Relaxed surfaces of Sr2FeO3F (P4/nmm)

Miller indices refer to the conventional cell with roughly a = 3.9 Å, c = 13.2 Å. A slab's termination, or an adsorbate's site, needn't be the most stable one. Unless it was free, the lattice is the bulk crystal's, which may come from another functional.

A (110) slab (8 F, 8 Fe, 24 O and 16 Sr atoms), relaxed in r2SCAN+U:
56
Lattice="5.4653 0 0 0 13.154 0 0 0 26.3307" pbc="T T F"
O 2.665 3.252 7.913
O 2.8 9.902 7.913
Sr 1.37 1.338 9.103
Fe 3.957 2.923 9.137
Sr 1.567 4.988 9.098
Sr 3.898 8.166 9.098
Fe 1.508 10.231 9.137
Sr 4.095 11.816 9.103
O 4.127 1.048 9.289
O 1.339 12.105 9.289
F 4.001 5.771 9.389
F 1.465 7.383 9.389
O 0.101 3.375 10.143
O 5.364 9.779 10.143
O 2.798 3.331 10.614
O 2.667 9.823 10.614
O 1.34 1.107 11.799
Sr 4.083 1.348 11.829
Fe 1.328 3.012 11.803
Sr 4.114 5.012 11.802
Sr 1.352 8.142 11.802
Fe 4.137 10.141 11.803
Sr 1.383 11.806 11.829
O 4.126 12.047 11.799
F 1.37 5.652 11.891
F 4.096 7.502 11.891
O 5.351 3.323 13.035
O 0.115 9.831 13.035
O 2.618 3.323 13.296
O 2.848 9.831 13.296
F 4.102 5.652 14.44
F 1.363 7.502 14.44
O 4.073 1.107 14.532
Sr 1.35 1.348 14.502
Fe 4.06 3.012 14.528
Sr 1.381 5.012 14.529
Sr 4.084 8.142 14.529
Fe 1.405 10.142 14.528
Sr 4.116 11.806 14.502
O 1.393 12.047 14.532
O 0.066 3.331 15.718
O 5.4 9.823 15.718
O 2.834 3.375 16.188
O 2.632 9.779 16.188
F 1.268 5.771 16.942
F 4.197 7.383 16.942
O 1.394 1.048 17.042
O 4.071 12.106 17.042
Sr 4.103 1.338 17.228
Fe 1.224 2.923 17.194
Sr 4.3 4.988 17.233
Sr 1.165 8.166 17.233
Fe 4.241 10.231 17.194
Sr 1.363 11.816 17.228
O 5.398 3.251 18.418
O 0.067 9.902 18.418
